Relaxed crystal structures

YIrB (P63/mmc), relaxed in r2SCAN:
{"group": "P6_3/mmc", "cell": {"a": 3.654, "c": 8.555}, "sites": [["Y", "2a", 0, 0, 0], ["Ir", "2c", "1/3", "2/3", 0.25], ["B", "2d", "1/3", "2/3", 0.75]]}

YIr (P63/mmc), relaxed in r2SCAN:
{"group": "P6_3/mmc", "cell": {"a": 3.823, "c": 7.144}, "sites": [["Y", "2a", 0, 0, 0], ["Ir", "2c", "1/3", "2/3", 0.25]]}

YIr (Fm-3m), relaxed in r2SCAN:
{"group": "Fm-3m", "cell": {"a": 5.653}, "sites": [["Y", "4a", 0, 0, 0], ["Ir", "4b", 0.5, 0.5, 0.5]]}

Y4Ir3 (I-43d), relaxed in r2SCAN:
{"group": "I-43d", "cell": {"a": 8.562}, "sites": [["Y", "16c", 0.0644, 0.0644, 0.0644], ["Ir", "12a", 0.375, 0, 0.25]]}

IrB2 (Fm-3m), relaxed in r2SCAN:
{"group": "Fm-3m", "cell": {"a": 5.029}, "sites": [["Ir", "4a", 0, 0, 0], ["B", "8c", 0.25, 0.25, 0.25]]}
